Relaxed point defects in Bi2MoO6 (Pca21)

Each is one defect in a periodic cell, named by the atoms that it adds and removes. Nearby atoms may have rearranged, and its site needn't be the most stable one. Unless it was free, the lattice is the bulk crystal's, which may come from another functional.

One O vacancy (Bi32Mo16O95), loosely relaxed in HSE06:
143
Lattice="0 0 -11.1015 11.0802 0 -5.5507 0 -16.318 0" pbc="T T T"
O 9.733 -12.654 -15.852
O 9.819 -4.507 -15.675
O 9.793 -16.307 -15.411
O 9.617 -8.157 -15.44
O 7.806 -5.809 -14.553
O 10.589 -10.551 -14.547
O 8.792 -2.4 -14.483
Mo 11.049 -12.241 -14.006
Mo 8.324 -4.108 -14.03
Bi 5.676 -6.925 -13.868
Bi 11.001 -1.229 -13.874
Bi 8.196 -15.091 -13.79
Bi 8.457 -9.374 -13.834
O 4.113 -12.671 -13.079
O 9.648 -12.676 -13.062
O 9.575 -4.569 -12.899
O 7.002 -3.756 -12.905
O 6.694 -11.847 -12.816
O 4.045 -4.408 -12.819
O 4.053 -16.286 -12.67
O 4.208 -8.164 -12.669
O 6.984 -8.148 -12.654
O 9.792 -8.115 -12.673
O 6.845 -0.008 -12.626
O 9.649 -0.017 -12.632
O 3.243 -10.552 -11.823
O 8.78 -10.546 -11.787
O 10.675 -2.452 -11.804
O 5.142 -2.247 -11.796
O 2.25 -13.909 -11.709
O 7.792 -13.942 -11.692
O 5.858 -5.778 -11.543
Mo 5.642 -3.988 -11.402
Mo 2.797 -12.239 -11.237
Mo 8.329 -12.239 -11.24
Bi 2.641 -6.981 -11.169
Bi 2.894 -1.155 -11.222
Bi 5.398 -9.43 -11.057
Bi 10.935 -9.359 -11.109
Bi 5.7 -15.092 -11.032
Bi 0.15 -15.047 -11.043
Bi 8.104 -6.862 -11.011
Bi 8.417 -1.323 -10.996
O 4.215 -12.655 -10.308
O 9.726 -12.653 -10.29
O 1.351 -3.788 -10.217
O 9.854 -4.738 -10.149
O 7.065 -3.591 -10.135
O 1.641 -11.806 -10.013
O 7.144 -11.819 -10.037
O 4.249 -3.979 -9.962
O 1.279 -8.158 -9.924
O 4.024 -8.2 -9.924
O 6.823 -8.193 -9.863
O 9.581 -8.135 -9.91
O 1.476 -0.003 -9.876
O 4.2 -0.045 -9.856
O 9.768 -0.011 -9.86
O 6.981 -0.075 -9.825
O 0.506 -13.921 -8.964
O 6.052 -13.942 -8.95
O 5.044 -10.542 -8.995
O 10.612 -10.536 -9.024
O 8.95 -2.362 -8.986
O 2.312 -5.842 -8.891
O 7.749 -5.823 -8.928
Mo 3.065 -4.222 -8.661
Mo 8.19 -4.038 -8.552
Mo 5.514 -12.25 -8.474
Mo 11.039 -12.229 -8.462
Bi 0.156 -6.896 -8.397
Bi 2.647 -15.072 -8.277
Bi 8.196 -15.081 -8.26
Bi 2.911 -9.402 -8.293
Bi 8.458 -9.404 -8.319
Bi 10.911 -1.301 -8.271
Bi 5.729 -6.876 -8.249
Bi 5.445 -1.234 -8.237
O 2.396 -2.714 -8.083
O 4.113 -12.667 -7.53
O 9.616 -12.625 -7.53
O 9.501 -4.442 -7.415
O 6.94 -3.582 -7.408
O 6.688 -11.839 -7.262
O 4.152 -4.623 -7.313
O 1.139 -11.831 -7.241
O 1.295 -16.302 -7.1
O 4.224 -8.163 -7.076
O 7.018 -8.181 -7.094
O 9.801 -8.171 -7.14
O 1.461 -8.106 -7.13
O 4.068 -0.002 -7.092
O 6.846 -0.046 -7.109
O 9.627 0.001 -7.081
O 0.833 -5.387 -6.517
O 2.268 -13.93 -6.175
O 7.822 -13.948 -6.189
O 3.247 -10.557 -6.221
O 8.77 -10.536 -6.21
O 6.113 -5.801 -6.182
O 5.003 -2.383 -6.142
O 10.596 -2.375 -6.146
Mo 2.801 -12.256 -5.682
Mo 8.333 -12.246 -5.7
Mo 5.547 -4.083 -5.689
Mo 0.005 -4.08 -5.637
Bi 0.106 -15.102 -5.519
Bi 5.7 -15.044 -5.451
Bi 5.418 -9.418 -5.532
Bi 10.901 -9.428 -5.54
Bi 2.694 -6.904 -5.547
Bi 8.157 -6.857 -5.516
Bi 2.933 -1.267 -5.505
Bi 8.482 -1.282 -5.47
O 4.217 -12.683 -4.751
O 6.868 -3.665 -4.624
O 1.3 -3.608 -4.556
O 1.638 -11.857 -4.455
O 7.137 -11.858 -4.498
O 4.312 -4.516 -4.537
O 1.288 -8.106 -4.396
O 1.453 -16.312 -4.31
O 4.219 -16.266 -4.309
O 7.043 -16.313 -4.32
O 4.106 -8.146 -4.324
O 6.825 -8.146 -4.33
O 6.046 -13.951 -3.394
O 0.477 -13.93 -3.362
O 5.049 -10.55 -3.449
O 2.319 -5.765 -3.386
O 3.301 -2.364 -3.387
Mo 5.513 -12.255 -2.921
Mo 2.782 -4.068 -2.88
Bi 2.596 -15.047 -2.798
Bi 2.919 -9.442 -2.77
Bi 0.131 -6.874 -2.74
Bi 5.41 -1.26 -2.734
O 1.436 -3.645 -1.828
O 1.118 -11.818 -1.684
O 1.484 -8.175 -1.589
O 1.377 -0.017 -1.497
O 0.443 -5.818 -0.698
Mo 0.009 -4.101 -0.166
